Relaxed structures: Pm-3m ErMg(100) on Fm-3m TaN(100)

9 cells of ErMg(100) on 13 of TaN(100), with [001] along [015]; the film is strained by −0.5% and −0.5% in the plane and +0.7% along its normal. The learned potential PET-MAD placed the film on the substrate, for up to three pairs of terminations. DFT then relaxed up to 6 Å on each side of the interface, with the rest of the substrate held and the rest of the film rigid, and the same atoms of each slab alone.

The interface (36 Er, 36 Mg, 78 N and 78 Ta atoms), relaxed in r2SCAN+rVV10:
228
Lattice="-9.3095 -6.2063 0 6.2063 -9.3095 0 0 0 40.96" pbc="T T F"
N -3.381 -12.513 6.631
N -0.277 -12.513 6.631
N -6.484 -9.41 6.631
N -3.381 -9.41 6.631
N -0.277 -9.41 6.631
N 2.826 -9.41 6.631
N 5.929 -9.41 6.631
N -6.484 -6.307 6.631
N -3.381 -6.307 6.631
N -0.277 -6.307 6.631
N 2.826 -6.307 6.631
N -3.381 -3.204 6.631
N -0.277 -3.204 6.631
Ta -1.831 -14.068 6.992
Ta -4.934 -10.965 6.992
Ta -1.831 -10.965 6.992
Ta 1.273 -10.965 6.992
Ta -8.037 -7.862 6.992
Ta -4.934 -7.862 6.992
Ta -1.831 -7.862 6.992
Ta 1.272 -7.862 6.992
Ta 4.376 -7.862 6.992
Ta -4.934 -4.759 6.992
Ta -1.831 -4.759 6.992
Ta 1.272 -4.759 6.992
Ta -1.831 -1.655 6.992
Ta -3.341 -12.491 8.917
Ta -0.238 -12.491 8.917
Ta -6.444 -9.388 8.917
Ta -3.341 -9.388 8.917
Ta -0.238 -9.388 8.917
Ta 2.865 -9.388 8.917
Ta 5.969 -9.388 8.917
Ta -6.444 -6.285 8.917
Ta -3.341 -6.285 8.917
Ta -0.238 -6.285 8.917
Ta 2.865 -6.285 8.917
Ta -3.341 -3.182 8.917
Ta -0.238 -3.182 8.917
N -1.789 -14.04 9.168
N -4.892 -10.936 9.168
N -1.789 -10.936 9.168
N 1.314 -10.936 9.168
N -7.995 -7.833 9.168
N -4.892 -7.833 9.168
N -1.789 -7.833 9.168
N 1.314 -7.833 9.168
N 4.418 -7.833 9.168
N -4.892 -4.73 9.168
N -1.789 -4.73 9.168
N 1.314 -4.73 9.168
N -1.789 -1.627 9.168
N -3.404 -12.505 11.172
N -0.301 -12.505 11.172
N -6.507 -9.402 11.172
N -3.404 -9.402 11.172
N -0.301 -9.402 11.172
N 2.802 -9.402 11.172
N 5.905 -9.402 11.172
N -6.507 -6.299 11.172
N -3.404 -6.299 11.172
N -0.301 -6.299 11.172
N 2.802 -6.299 11.172
N -3.404 -3.196 11.172
N -0.301 -3.196 11.172
Ta -1.844 -14.054 11.383
Ta -4.947 -10.951 11.383
Ta -1.844 -10.951 11.383
Ta 1.259 -10.951 11.383
Ta -8.05 -7.848 11.383
Ta -4.947 -7.848 11.383
Ta -1.844 -7.848 11.383
Ta 1.259 -7.848 11.383
Ta 4.362 -7.848 11.383
Ta -4.947 -4.745 11.383
Ta -1.844 -4.745 11.383
Ta 1.259 -4.745 11.383
Ta -1.844 -1.641 11.383
Ta -3.153 -9.106 13.347
Ta -6.249 -6.013 13.345
Ta -0.065 -6.006 13.345
Ta -3.143 -2.922 13.346
Ta -3.15 -15.328 13.363
Ta -3.147 -12.221 13.355
Ta -0.056 -12.211 13.36
Ta -6.263 -9.115 13.361
Ta -0.038 -9.13 13.358
Ta 3.043 -9.135 13.357
Ta -3.147 -6.02 13.361
Ta 3.048 -6.01 13.358
Ta -0.045 -2.922 13.365
N -1.604 -13.775 13.631
N -4.705 -10.675 13.614
N 1.498 -7.57 13.609
N 4.589 -7.577 13.639
N -1.602 -1.367 13.617
N -1.616 -10.668 13.675
N 1.505 -10.693 13.678
N -7.812 -7.571 13.671
N -4.709 -7.57 13.657
N -1.599 -7.584 13.671
N -4.712 -4.468 13.66
N -1.61 -4.469 13.678
N 1.493 -4.476 13.673
N -6.313 -9.219 15.631
N -0.064 -9.187 15.649
N -3.255 -9.13 15.631
N -0.142 -6.102 15.621
N -6.248 -6.027 15.626
N -3.151 -3.026 15.616
N -3.145 -12.257 15.664
N -0.132 -12.294 15.669
N 2.962 -9.169 15.661
N 6.103 -9.24 15.653
N -3.225 -6.102 15.675
N 2.98 -6.043 15.667
N -0.104 -2.954 15.661
Ta -1.653 -13.909 15.835
Ta -4.741 -10.721 15.832
Ta 1.374 -7.599 15.806
Ta 4.566 -7.618 15.827
Ta -1.706 -1.472 15.821
Ta 1.485 -10.786 15.886
Ta -1.676 -10.689 15.892
Ta -1.674 -7.665 15.889
Ta -7.812 -7.609 15.889
Ta -4.834 -7.629 15.878
Ta -1.638 -4.583 15.906
Ta -4.714 -4.484 15.895
Ta 1.416 -4.545 15.896
Ta -3.327 -12.437 17.889
Ta -0.079 -12.151 17.904
Ta -0.126 -9.299 17.903
Ta -6.415 -9.155 17.887
Ta -3.038 -9.219 17.891
Ta 3.179 -9.012 17.876
Ta 5.959 -9.022 17.9
N 1.459 -7.612 17.926
Ta -6.394 -6.181 17.882
Ta 3.191 -6.218 17.899
Ta -3.156 -6.046 17.924
Ta -0.051 -5.904 17.898
Ta 0.018 -2.975 17.894
Ta -3.359 -2.912 17.905
N -1.611 -13.804 18.031
N -4.732 -10.69 17.987
N -4.709 -7.709 18.029
N -1.642 -1.421 17.979
N -1.749 -10.861 18.137
N 1.558 -10.571 18.112
N -1.507 -7.578 18.062
N -7.991 -7.517 18.134
N -4.87 -4.557 18.067
N 1.605 -4.618 18.122
N -1.682 -4.364 18.082
N 4.572 -7.623 18.724
Er -4.628 -8.058 20.283
Er -1.164 -7.485 20.317
Er -5.221 -4.641 20.315
Er -1.775 -4.019 20.331
Er -1.767 -11.115 20.431
Er 1.581 -10.332 20.407
Er -8.237 -7.503 20.423
Er 1.85 -4.628 20.407
Er 4.58 -7.609 20.869
Mg -1.924 -14.219 22.475
Mg -4.357 -10.997 22.469
Mg 4.18 -10.416 22.466
Mg 1.762 -7.223 22.459
Mg -3.191 -6.065 22.624
Mg 0.837 -12.196 22.875
Mg -0.991 -9.235 22.879
Mg -6.351 -8.254 22.872
Mg -0.004 -3.87 22.872
Er 4.576 -7.61 24.474
Er -1.734 -11.784 24.584
Er 1.572 -9.647 24.589
Er -3.667 -8.636 24.589
Er -0.61 -6.545 24.583
Er -5.757 -5.576 24.586
Er 2.535 -4.608 24.594
Er -2.696 -3.487 24.583
Er 0.406 -1.307 24.59
Mg -2.149 -14.336 26.405
Mg 0.954 -12.267 26.405
Mg -4.218 -11.233 26.405
Mg 4.057 -10.198 26.405
Mg -1.114 -9.164 26.405
Mg -6.287 -8.13 26.405
Mg 1.989 -7.095 26.405
Mg -3.183 -6.061 26.405
Mg -0.08 -3.992 26.405
Er -1.632 -11.75 28.293
Er 1.471 -9.681 28.293
Er -3.7 -8.647 28.293
Er 4.575 -7.612 28.293
Er -0.597 -6.578 28.293
Er -5.769 -5.543 28.293
Er 2.506 -4.509 28.293
Er -2.666 -3.475 28.293
Er 0.437 -1.406 28.293
Mg -2.147 -14.336 30.206
Mg 0.957 -12.268 30.206
Mg -4.215 -11.233 30.206
Mg 4.06 -10.199 30.206
Mg -1.112 -9.164 30.206
Mg -6.284 -8.13 30.206
Mg 1.991 -7.096 30.206
Mg -3.181 -6.061 30.206
Mg -0.078 -3.992 30.206
Er -1.631 -11.752 32.154
Er 1.473 -9.683 32.154
Er -3.699 -8.649 32.154
Er 4.576 -7.614 32.154
Er -0.596 -6.58 32.154
Er -5.768 -5.545 32.154
Er 2.507 -4.511 32.154
Er -2.665 -3.477 32.154
Er 0.438 -1.408 32.154
Mg -2.145 -14.338 34.152
Mg 0.958 -12.269 34.152
Mg -4.214 -11.234 34.152
Mg 4.061 -10.2 34.152
Mg -1.111 -9.166 34.152
Mg -6.283 -8.131 34.152
Mg 1.992 -7.097 34.152
Mg -3.18 -6.062 34.152
Mg -0.076 -3.994 34.152

The slab of Fm-3m TaN(100) alone (78 N and 78 Ta atoms), relaxed in r2SCAN+rVV10:
156
Lattice="-9.3095 -6.2063 0 6.2063 -9.3095 0 0 0 25.6" pbc="T T F"
N -3.381 -12.513 7.031
N -0.277 -12.513 7.031
N -6.484 -9.41 7.031
N -3.381 -9.41 7.031
N -0.277 -9.41 7.031
N 2.826 -9.41 7.031
N 5.929 -9.41 7.031
N -6.484 -6.307 7.031
N -3.381 -6.307 7.031
N -0.277 -6.307 7.031
N 2.826 -6.307 7.031
N -3.381 -3.204 7.031
N -0.277 -3.204 7.031
Ta -1.831 -14.068 7.392
Ta -4.934 -10.965 7.392
Ta -1.831 -10.965 7.392
Ta 1.273 -10.965 7.392
Ta -8.037 -7.862 7.392
Ta -4.934 -7.862 7.392
Ta -1.831 -7.862 7.392
Ta 1.272 -7.862 7.392
Ta 4.376 -7.862 7.392
Ta -4.934 -4.759 7.392
Ta -1.831 -4.759 7.392
Ta 1.272 -4.759 7.392
Ta -1.831 -1.655 7.392
Ta -3.341 -12.491 9.317
Ta -0.238 -12.491 9.317
Ta -6.444 -9.388 9.317
Ta -3.341 -9.388 9.317
Ta -0.238 -9.388 9.317
Ta 2.865 -9.388 9.317
Ta 5.969 -9.388 9.317
Ta -6.444 -6.285 9.317
Ta -3.341 -6.285 9.317
Ta -0.238 -6.285 9.317
Ta 2.865 -6.285 9.317
Ta -3.341 -3.182 9.317
Ta -0.238 -3.182 9.317
N -1.789 -14.04 9.568
N -4.892 -10.936 9.568
N -1.789 -10.936 9.568
N 1.314 -10.936 9.568
N -7.995 -7.833 9.568
N -4.892 -7.833 9.568
N -1.789 -7.833 9.568
N 1.314 -7.833 9.568
N 4.418 -7.833 9.568
N -4.892 -4.73 9.568
N -1.789 -4.73 9.568
N 1.314 -4.73 9.568
N -1.789 -1.627 9.568
N -3.404 -12.505 11.572
N -0.301 -12.505 11.572
N -6.507 -9.402 11.572
N -3.404 -9.402 11.572
N -0.301 -9.402 11.572
N 2.802 -9.402 11.572
N 5.905 -9.402 11.572
N -6.507 -6.299 11.572
N -3.404 -6.299 11.572
N -0.301 -6.299 11.572
N 2.802 -6.299 11.572
N -3.404 -3.196 11.572
N -0.301 -3.196 11.572
Ta -1.844 -14.054 11.783
Ta -4.947 -10.951 11.783
Ta -1.844 -10.951 11.783
Ta 1.259 -10.951 11.783
Ta -8.05 -7.848 11.783
Ta -4.947 -7.848 11.783
Ta -1.844 -7.848 11.783
Ta 1.259 -7.848 11.783
Ta 4.362 -7.848 11.783
Ta -4.947 -4.745 11.783
Ta -1.844 -4.745 11.783
Ta 1.259 -4.745 11.783
Ta -1.844 -1.641 11.783
Ta -3.063 -15.434 13.745
Ta -3.058 -12.339 13.745
Ta 0.044 -12.332 13.745
Ta -6.164 -9.233 13.744
Ta -3.056 -9.236 13.746
Ta 0.042 -9.231 13.745
Ta 3.147 -9.231 13.745
Ta -6.157 -6.131 13.745
Ta -3.064 -6.13 13.746
Ta 0.044 -6.126 13.745
Ta 3.142 -6.121 13.746
Ta -3.061 -3.027 13.746
Ta 0.042 -3.018 13.745
N -1.521 -13.891 14.055
N -4.625 -10.785 14.055
N -1.522 -10.788 14.056
N 1.579 -10.784 14.056
N -7.73 -7.679 14.055
N -4.626 -7.687 14.056
N -1.524 -7.679 14.054
N 1.58 -7.682 14.054
N 4.679 -7.678 14.053
N -4.628 -4.577 14.058
N -1.524 -4.579 14.051
N 1.576 -4.574 14.056
N -1.525 -1.474 14.054
N -3.173 -12.391 16.014
N -0.066 -12.392 16.019
N -6.275 -9.289 16.015
N -3.169 -9.289 16.021
N -0.07 -9.287 16.017
N 3.033 -9.286 16.017
N 6.137 -9.288 16.015
N -6.274 -6.184 16.018
N -3.174 -6.187 16.015
N -0.065 -6.183 16.014
N 3.034 -6.186 16.017
N -3.169 -3.085 16.017
N -0.073 -3.079 16.017
Ta -1.613 -13.934 16.241
Ta -4.715 -10.837 16.242
Ta -1.611 -10.837 16.244
Ta 1.492 -10.833 16.243
Ta -7.819 -7.729 16.242
Ta -4.719 -7.735 16.244
Ta -1.612 -7.724 16.242
Ta 1.489 -7.73 16.241
Ta 4.598 -7.733 16.242
Ta -4.711 -4.628 16.245
Ta -1.608 -4.635 16.238
Ta 1.491 -4.622 16.242
Ta -1.618 -1.524 16.243
Ta -2.98 -15.381 18.17
Ta -2.988 -12.275 18.171
Ta 0.116 -12.28 18.174
Ta -6.088 -9.167 18.173
Ta -2.98 -9.169 18.173
Ta 0.122 -9.18 18.172
Ta 3.227 -9.17 18.172
Ta -6.08 -6.068 18.173
Ta -2.996 -6.064 18.17
Ta 0.122 -6.081 18.17
Ta 3.214 -6.063 18.171
Ta -2.995 -2.956 18.171
Ta 0.121 -2.978 18.171
N -1.452 -13.844 18.568
N -4.554 -10.737 18.566
N -1.453 -10.741 18.57
N 1.651 -10.738 18.576
N -7.657 -7.638 18.568
N -4.552 -7.636 18.572
N -1.451 -7.638 18.568
N 1.654 -7.639 18.568
N 4.755 -7.637 18.567
N -4.554 -4.532 18.578
N -1.455 -4.532 18.556
N 1.649 -4.537 18.574
N -1.449 -1.432 18.564

The strained slab of Pm-3m ErMg(100) alone (36 Er and 36 Mg atoms), relaxed in r2SCAN+rVV10:
72
Lattice="-9.3095 -6.2063 0 6.2063 -9.3095 0 0 0 26.88" pbc="T T F"
Er -1.79 -11.963 6.909
Er 1.313 -9.894 6.909
Er -3.858 -8.86 6.909
Er 4.417 -7.825 6.909
Er -0.755 -6.791 6.909
Er -5.927 -5.757 6.909
Er 2.348 -4.722 6.909
Er -2.824 -3.688 6.909
Er 0.279 -1.619 6.909
Mg -2.307 -14.549 8.707
Mg 0.796 -12.48 8.707
Mg -4.376 -11.446 8.707
Mg 3.899 -10.412 8.707
Mg -1.273 -9.377 8.707
Mg -6.445 -8.343 8.707
Mg 1.831 -7.308 8.707
Mg -3.341 -6.274 8.707
Mg -0.238 -4.205 8.707
Er -1.79 -11.963 10.562
Er 1.313 -9.894 10.562
Er -3.859 -8.86 10.562
Er 4.416 -7.825 10.562
Er -0.755 -6.791 10.562
Er -5.927 -5.756 10.562
Er 2.348 -4.722 10.562
Er -2.824 -3.688 10.562
Er 0.279 -1.619 10.562
Mg -2.307 -14.549 12.451
Mg 0.796 -12.48 12.451
Mg -4.376 -11.446 12.451
Mg 3.899 -10.411 12.451
Mg -1.273 -9.377 12.451
Mg -6.445 -8.342 12.451
Mg 1.83 -7.308 12.451
Mg -3.342 -6.274 12.451
Mg -0.238 -4.205 12.451
Er -1.79 -11.963 14.339
Er 1.313 -9.894 14.339
Er -3.859 -8.86 14.339
Er 4.416 -7.825 14.339
Er -0.756 -6.791 14.339
Er -5.928 -5.756 14.339
Er 2.348 -4.722 14.339
Er -2.824 -3.688 14.339
Er 0.279 -1.619 14.339
Mg -2.305 -14.549 16.252
Mg 0.798 -12.48 16.252
Mg -4.374 -11.446 16.252
Mg 3.901 -10.412 16.252
Mg -1.27 -9.377 16.252
Mg -6.442 -8.343 16.252
Mg 1.833 -7.309 16.252
Mg -3.339 -6.274 16.252
Mg -0.236 -4.205 16.252
Er -1.789 -11.965 18.2
Er 1.314 -9.896 18.2
Er -3.858 -8.862 18.2
Er 4.418 -7.827 18.2
Er -0.754 -6.793 18.2
Er -5.926 -5.758 18.2
Er 2.349 -4.724 18.2
Er -2.823 -3.69 18.2
Er 0.28 -1.621 18.2
Mg -2.303 -14.55 20.198
Mg 0.8 -12.482 20.198
Mg -4.372 -11.447 20.198
Mg 3.903 -10.413 20.198
Mg -1.269 -9.379 20.198
Mg -6.441 -8.344 20.198
Mg 1.834 -7.31 20.198
Mg -3.338 -6.275 20.198
Mg -0.235 -4.207 20.198

The interface (36 Er, 36 Mg, 78 N and 78 Ta atoms), relaxed in r2SCAN+rVV10:
228
Lattice="-9.3095 -6.2063 0 6.2063 -9.3095 0 0 0 40.32" pbc="T T F"
N -3.381 -12.513 6.695
N -0.277 -12.513 6.695
N -6.484 -9.41 6.695
N -3.381 -9.41 6.695
N -0.277 -9.41 6.695
N 2.826 -9.41 6.695
N 5.929 -9.41 6.695
N -6.484 -6.307 6.695
N -3.381 -6.307 6.695
N -0.277 -6.307 6.695
N 2.826 -6.307 6.695
N -3.381 -3.204 6.695
N -0.277 -3.204 6.695
Ta -1.831 -14.068 7.056
Ta -4.934 -10.965 7.056
Ta -1.831 -10.965 7.056
Ta 1.273 -10.965 7.056
Ta -8.037 -7.862 7.056
Ta -4.934 -7.862 7.056
Ta -1.831 -7.862 7.056
Ta 1.272 -7.862 7.056
Ta 4.376 -7.862 7.056
Ta -4.934 -4.759 7.056
Ta -1.831 -4.759 7.056
Ta 1.272 -4.759 7.056
Ta -1.831 -1.655 7.056
Ta -3.341 -12.491 8.981
Ta -0.238 -12.491 8.981
Ta -6.444 -9.388 8.981
Ta -3.341 -9.388 8.981
Ta -0.238 -9.388 8.981
Ta 2.865 -9.388 8.981
Ta 5.969 -9.388 8.981
Ta -6.444 -6.285 8.981
Ta -3.341 -6.285 8.981
Ta -0.238 -6.285 8.981
Ta 2.865 -6.285 8.981
Ta -3.341 -3.182 8.981
Ta -0.238 -3.182 8.981
N -1.789 -14.04 9.232
N -4.892 -10.936 9.232
N -1.789 -10.936 9.232
N 1.314 -10.936 9.232
N -7.995 -7.833 9.232
N -4.892 -7.833 9.232
N -1.789 -7.833 9.232
N 1.314 -7.833 9.232
N 4.418 -7.833 9.232
N -4.892 -4.73 9.232
N -1.789 -4.73 9.232
N 1.314 -4.73 9.232
N -1.789 -1.627 9.232
N -3.404 -12.505 11.236
N -0.301 -12.505 11.236
N -6.507 -9.402 11.236
N -3.404 -9.402 11.236
N -0.301 -9.402 11.236
N 2.802 -9.402 11.236
N 5.905 -9.402 11.236
N -6.507 -6.299 11.236
N -3.404 -6.299 11.236
N -0.301 -6.299 11.236
N 2.802 -6.299 11.236
N -3.404 -3.196 11.236
N -0.301 -3.196 11.236
Ta -1.844 -14.054 11.447
Ta -4.947 -10.951 11.447
Ta -1.844 -10.951 11.447
Ta 1.259 -10.951 11.447
Ta -8.05 -7.848 11.447
Ta -4.947 -7.848 11.447
Ta -1.844 -7.848 11.447
Ta 1.259 -7.848 11.447
Ta 4.362 -7.848 11.447
Ta -4.947 -4.745 11.447
Ta -1.844 -4.745 11.447
Ta 1.259 -4.745 11.447
Ta -1.844 -1.641 11.447
Ta -3.142 -15.326 13.412
Ta -3.144 -12.233 13.43
Ta -0.038 -12.247 13.446
Ta -6.246 -9.117 13.416
Ta -3.168 -9.106 13.434
Ta -0.054 -9.136 13.43
Ta 3.045 -9.136 13.428
Ta -6.257 -6.002 13.432
Ta -3.156 -6.032 13.389
Ta -0.068 -6.011 13.435
Ta 3.042 -6.015 13.407
Ta -3.176 -2.907 13.443
Ta -0.059 -2.92 13.426
N -4.704 -10.685 13.71
N -1.618 -10.676 13.676
N -7.811 -7.576 13.698
N -4.733 -7.575 13.736
N -1.608 -7.58 13.72
N 1.485 -7.577 13.683
N 4.598 -7.578 13.681
N -1.619 -4.457 13.723
N 1.493 -4.452 13.695
N -1.601 -1.373 13.719
N -1.61 -13.786 13.767
N 1.477 -10.686 13.782
N -4.709 -4.478 13.754
N -3.199 -6.048 15.463
N 2.964 -6.22 15.633
N -3.179 -12.194 15.71
N 3.022 -9.151 15.717
N 6.033 -9.196 15.697
N -6.308 -9.1 15.729
N -0.225 -9.11 15.687
N -0.025 -6.075 15.704
N -0.034 -2.971 15.745
N -0.065 -12.363 15.765
N -3.174 -9.214 15.757
N -6.298 -6.019 15.757
N -3.229 -2.925 15.75
Ta -4.87 -10.764 15.91
Ta -1.533 -10.766 15.874
Ta 1.384 -7.754 15.873
Ta 4.594 -7.575 15.888
Ta -7.869 -7.544 15.909
Ta -4.69 -7.547 15.942
Ta -1.697 -4.58 15.921
Ta 1.595 -4.584 15.875
Ta -1.681 -1.474 15.93
Ta -1.709 -13.871 15.998
Ta 1.383 -10.682 15.997
Ta -1.751 -7.496 15.995
Ta -4.637 -4.599 16.049
N -1.684 -10.653 17.944
Ta 3.056 -9.335 17.944
Ta -3.317 -8.984 17.946
Ta -6.151 -8.929 17.945
N 1.475 -7.542 17.945
Ta -0.296 -6.026 17.936
Ta 3.096 -5.998 17.877
Ta -0.242 -3.178 17.933
Ta -3.095 -15.216 17.97
Ta -3.106 -12.379 17.954
Ta 0.081 -9.293 17.957
N 4.498 -7.656 18.048
N -7.904 -7.627 18.014
N 1.489 -4.481 17.987
Ta 0.042 -12.217 18.067
N -4.671 -10.66 18.061
Ta -6.095 -6.11 18.058
Ta -3.054 -3.183 18.065
N -1.528 -1.444 18.093
N -1.432 -13.826 18.236
N -1.572 -7.743 18.16
N 1.645 -10.854 18.307
Ta -3.191 -6.09 18.289
N -4.708 -4.512 18.344
N -4.697 -7.618 18.857
N -1.613 -4.604 18.855
Mg 1.453 -7.477 20.046
Mg -4.631 -10.829 20.147
Mg -1.457 -10.696 20.075
Mg 4.457 -7.679 20.143
Mg -7.902 -7.478 20.114
Mg 1.63 -4.446 20.078
Mg -1.517 -1.649 20.205
Mg -1.734 -7.821 20.259
Mg -4.692 -4.457 20.487
Er -1.581 -13.702 20.651
Er 1.638 -10.654 20.735
Er -4.884 -7.571 21.094
Er -1.573 -4.782 21.103
Er 5.387 -9.253 22.546
Er 3.048 -6.035 22.48
Er -2.972 -10.154 22.597
Er -0.019 -8.283 22.606
Er 1.013 -2.879 22.595
Mg -0.23 -11.315 23.571
Mg -7.21 -6.307 23.644
Mg -4.551 -4.551 23.681
Mg -1.947 -2.609 23.749
Mg -2.728 -7.243 23.794
Mg 2.651 -8.817 24.016
Mg -3.489 -12.824 24.056
Mg -5.612 -9.567 24.093
Mg 0.379 -5.529 24.076
Er -1.007 -13.309 25.928
Er 2.096 -11.24 25.928
Er -3.076 -10.206 25.928
Er 5.199 -9.172 25.928
Er 0.027 -8.137 25.928
Er -5.144 -7.103 25.928
Er 3.131 -6.068 25.928
Er -2.041 -5.034 25.928
Er 1.062 -2.965 25.928
Mg -3.593 -12.792 27.816
Mg -0.49 -10.723 27.816
Mg -5.662 -9.689 27.816
Mg 2.613 -8.654 27.816
Mg -2.558 -7.62 27.816
Mg -7.73 -6.585 27.816
Mg 0.545 -5.551 27.816
Mg -4.627 -4.517 27.816
Mg -1.524 -2.448 27.816
Er -1.01 -13.31 29.76
Er 2.093 -11.241 29.76
Er -3.079 -10.207 29.76
Er 5.196 -9.172 29.76
Er 0.025 -8.138 29.76
Er -5.147 -7.103 29.76
Er 3.128 -6.069 29.76
Er -2.044 -5.035 29.76
Er 1.059 -2.966 29.76
Mg -3.591 -12.79 31.698
Mg -0.487 -10.721 31.698
Mg -5.659 -9.687 31.698
Mg 2.616 -8.652 31.698
Mg -2.556 -7.618 31.698
Mg -7.728 -6.583 31.698
Mg 0.547 -5.549 31.698
Mg -4.625 -4.515 31.698
Mg -1.522 -2.446 31.698
Er -1.005 -13.31 33.582
Er 2.098 -11.241 33.582
Er -3.074 -10.207 33.582
Er 5.202 -9.173 33.582
Er 0.03 -8.138 33.582
Er -5.142 -7.104 33.582
Er 3.133 -6.07 33.582
Er -2.039 -5.035 33.582
Er 1.064 -2.966 33.582

The strained slab of Pm-3m ErMg(100) alone (36 Er and 36 Mg atoms), relaxed in r2SCAN+rVV10:
72
Lattice="-9.3095 -6.2063 0 6.2063 -9.3095 0 0 0 26.88" pbc="T T F"
Mg -3.875 -12.962 6.775
Mg -0.773 -10.894 6.776
Mg -5.945 -9.859 6.775
Mg 2.33 -8.825 6.775
Mg -2.842 -7.79 6.776
Mg -8.013 -6.756 6.776
Mg 0.26 -5.722 6.775
Mg -4.911 -4.687 6.776
Mg -1.808 -2.619 6.776
Er -1.291 -13.479 8.794
Er 1.812 -11.41 8.794
Er -3.36 -10.377 8.794
Er 4.916 -9.341 8.794
Er -0.256 -8.308 8.794
Er -5.428 -7.273 8.794
Er 2.847 -6.239 8.793
Er -2.325 -5.204 8.794
Er 0.778 -3.136 8.794
Mg -3.877 -12.962 10.687
Mg -0.774 -10.893 10.687
Mg -5.946 -9.859 10.687
Mg 2.33 -8.824 10.687
Mg -2.842 -7.79 10.687
Mg -8.015 -6.756 10.687
Mg 0.261 -5.722 10.687
Mg -4.911 -4.687 10.687
Mg -1.808 -2.618 10.687
Er -1.291 -13.479 12.551
Er 1.812 -11.411 12.551
Er -3.36 -10.376 12.551
Er 4.915 -9.342 12.551
Er -0.257 -8.307 12.551
Er -5.429 -7.273 12.551
Er 2.846 -6.239 12.551
Er -2.325 -5.204 12.551
Er 0.778 -3.135 12.551
Mg -3.877 -12.962 14.438
Mg -0.774 -10.893 14.438
Mg -5.946 -9.859 14.438
Mg 2.329 -8.825 14.438
Mg -2.843 -7.79 14.438
Mg -8.015 -6.756 14.438
Mg 0.26 -5.721 14.438
Mg -4.912 -4.687 14.438
Mg -1.808 -2.618 14.438
Er -1.294 -13.48 16.382
Er 1.809 -11.411 16.382
Er -3.363 -10.377 16.382
Er 4.912 -9.342 16.382
Er -0.26 -8.308 16.382
Er -5.432 -7.274 16.382
Er 2.844 -6.239 16.382
Er -2.329 -5.205 16.382
Er 0.775 -3.136 16.382
Mg -3.875 -12.96 18.321
Mg -0.772 -10.891 18.321
Mg -5.944 -9.857 18.321
Mg 2.332 -8.822 18.321
Mg -2.84 -7.788 18.321
Mg -8.012 -6.754 18.321
Mg 0.263 -5.719 18.321
Mg -4.909 -4.685 18.321
Mg -1.806 -2.616 18.321
Er -1.289 -13.48 20.205
Er 1.814 -11.412 20.205
Er -3.358 -10.377 20.205
Er 4.917 -9.343 20.205
Er -0.254 -8.309 20.205
Er -5.426 -7.274 20.205
Er 2.849 -6.24 20.205
Er -2.323 -5.205 20.205
Er 0.78 -3.137 20.205
